Relaxed point defects in HfSi2 (Cmcm)

Each is one defect in a periodic cell, named by the atoms that it adds and removes. Nearby atoms may have rearranged, and its site needn't be the most stable one. Unless it was free, the lattice is the bulk crystal's, which may come from another functional.

One interstitial Si atom (Hf24Si49), relaxed in r2SCAN with the lattice free:
73
Lattice="11.0292 0 0 -5.5146 -7.2942 7.3377 5.5146 -7.2941 -7.3377" pbc="T T T"
Si 14.71 -8.076 -6.434
Si 7.369 -8.047 -6.434
Si 11.021 -8.047 -6.434
Hf 5.524 -8.829 -4.603
Hf 9.195 -8.822 -4.596
Hf 12.867 -8.829 -4.603
Si 3.681 -6.526 -4.592
Si 7.368 -6.514 -4.602
Si 11.023 -6.514 -4.602
Si 5.551 -10.943 -2.813
Si 9.195 -10.936 -2.803
Si 12.839 -10.943 -2.813
Si 3.681 -8.064 -2.76
Si 7.345 -8.078 -2.762
Si 11.045 -8.078 -2.762
Hf 5.528 -5.746 -2.766
Hf 12.862 -5.746 -2.766
Hf 9.195 -5.794 -2.716
Si 3.681 -3.642 -2.726
Si 7.324 -3.649 -2.716
Si 11.066 -3.649 -2.716
Si 3.681 -10.996 -1.238
Si 7.396 -10.942 -0.974
Si 10.994 -10.942 -0.974
Si 3.681 -6.422 -0.975
Hf 1.861 -8.858 -0.916
Hf 5.5 -8.858 -0.916
Hf 9.195 -8.834 -0.937
Si 7.344 -6.539 -0.924
Si 11.046 -6.539 -0.924
Si 1.851 -3.63 -0.909
Si 5.51 -3.63 -0.909
Si 9.195 -3.642 -0.907
Hf 3.681 -1.528 -0.934
Hf 7.352 -1.535 -0.927
Hf 11.038 -1.535 -0.927
Hf -0.027 -13.087 0.904
Hf 7.388 -13.087 0.904
Hf 3.681 -12.928 0.904
Si 1.528 -10.982 0.904
Si 5.833 -10.982 0.904
Si 9.195 -10.943 0.904
Si 3.681 -10.124 0.904
Si 0 -8.086 0.904
Si 7.361 -8.086 0.904
Si 3.681 -7.803 0.904
Hf 9.195 -5.761 0.904
Hf 1.838 -5.729 0.904
Hf 5.523 -5.729 0.904
Si 0 -3.643 0.904
Si 3.681 -3.627 0.904
Si 7.361 -3.643 0.904
Hf 1.861 -8.858 2.724
Hf 5.5 -8.858 2.724
Hf -1.834 -8.834 2.745
Si 0.017 -6.539 2.732
Si 7.344 -6.539 2.732
Si -1.834 -3.642 2.715
Si 1.851 -3.63 2.717
Si 5.51 -3.63 2.717
Si -0.035 -10.942 2.782
Si 7.396 -10.942 2.782
Si 3.681 -6.422 2.783
Si 3.681 -10.996 3.046
Hf -1.834 -5.794 4.524
Si 0.016 -8.078 4.57
Si 3.681 -8.064 4.568
Si 7.345 -8.078 4.57
Hf 1.833 -5.746 4.574
Hf 5.528 -5.746 4.574
Si -3.662 -6.514 6.41
Si -0.007 -6.514 6.41
Si 3.681 -6.526 6.4
